Relaxed structures: P21/c MoO2(010) on P63/mmc Mg(0001)

1 cell of MoO2(010) on 3 of Mg(0001), with [101] along [1-100]; the film is strained by −1.4% and −3.5% in the plane and +2.9% along its normal. The learned potential PET-MAD placed the film on the substrate, for up to three pairs of terminations. DFT then relaxed up to 6 Å on each side of the interface, with the rest of the substrate held and the rest of the film rigid, and the same atoms of each slab alone.

The interface (15 Mg, 10 Mo and 20 O atoms), relaxed in r2SCAN+rVV10:
45
Lattice="0 5.4417 0 -4.7126 -2.7208 0 0 0 38.4" pbc="T T F"
Mg -3.142 -1.814 7.096
Mg -1.571 0.907 7.096
Mg 0 3.628 7.096
Mg -4.711 -0.908 9.713
Mg -3.14 1.813 9.713
Mg -1.57 4.534 9.713
Mg -3.142 -1.814 12.31
Mg -1.571 0.907 12.31
Mg 0 3.628 12.31
Mg -4.708 -0.926 14.862
Mg -1.597 -0.879 14.872
Mg -3.113 1.861 14.904
Mg -4.675 0.927 17.302
Mg -1.66 0.994 17.54
Mg -3.026 3.587 17.753
O -0.131 0.144 18.499
O -1.315 2.876 18.619
Mo -4.645 -0.751 19.905
Mo -0.183 4.36 20.089
O -3.729 3.034 20.87
O -3.694 0.434 21.06
O -1.292 1.653 21.318
O -1.468 4.361 21.453
Mo -2.461 2.876 22.436
Mo -2.333 0.47 22.525
O -3.405 -1.02 23.419
O -3.546 1.647 23.539
O -1.183 3 23.894
O -1.046 0.346 24.015
Mo -4.685 -0.902 24.933
Mo -0.11 4.258 24.999
O -3.618 0.347 26.038
O -3.746 3.006 25.952
O -1.241 1.716 26.439
O -1.38 4.366 26.548
Mo -2.465 2.901 27.415
Mo -2.362 0.461 27.474
O -3.437 -1.004 28.484
O -3.567 1.646 28.546
O -1.178 0.344 29.128
O -1.278 2.998 29.059
Mo -4.691 -0.978 29.87
Mo -0.064 4.295 29.949
O -4.217 -2.406 31.059
O -4.577 0.27 31.312

The strained slab of P21/c MoO2(010) alone (10 Mo and 20 O atoms), relaxed in r2SCAN+rVV10:
30
Lattice="0 5.4417 0 -4.7126 -2.7208 0 0 0 25.92" pbc="T T F"
O -0.392 0.322 6.778
O -0.402 3.09 6.778
Mo -4.672 -1.011 8.048
Mo -0.055 4.423 8.114
O -3.437 0.388 8.748
O -3.429 3.022 8.693
O -1.13 1.71 9.459
O -1.302 4.423 9.515
Mo -2.343 0.49 10.511
Mo -2.417 2.905 10.464
O -3.439 -0.987 11.36
O -3.595 1.669 11.462
O -1.22 3.033 11.936
O -1.081 0.387 12.008
Mo -4.688 -0.868 12.93
Mo -0.113 4.292 12.996
O -3.749 3.04 13.949
O -3.621 0.381 14.035
O -1.244 1.75 14.435
O -1.383 4.4 14.545
Mo -2.468 2.935 15.412
Mo -2.365 0.495 15.471
O -3.44 -0.97 16.481
O -3.57 1.68 16.543
O -1.181 0.378 17.125
O -1.281 3.032 17.056
Mo -4.693 -0.944 17.867
Mo -0.067 4.329 17.946
O -4.22 -2.372 19.056
O -4.58 0.304 19.309
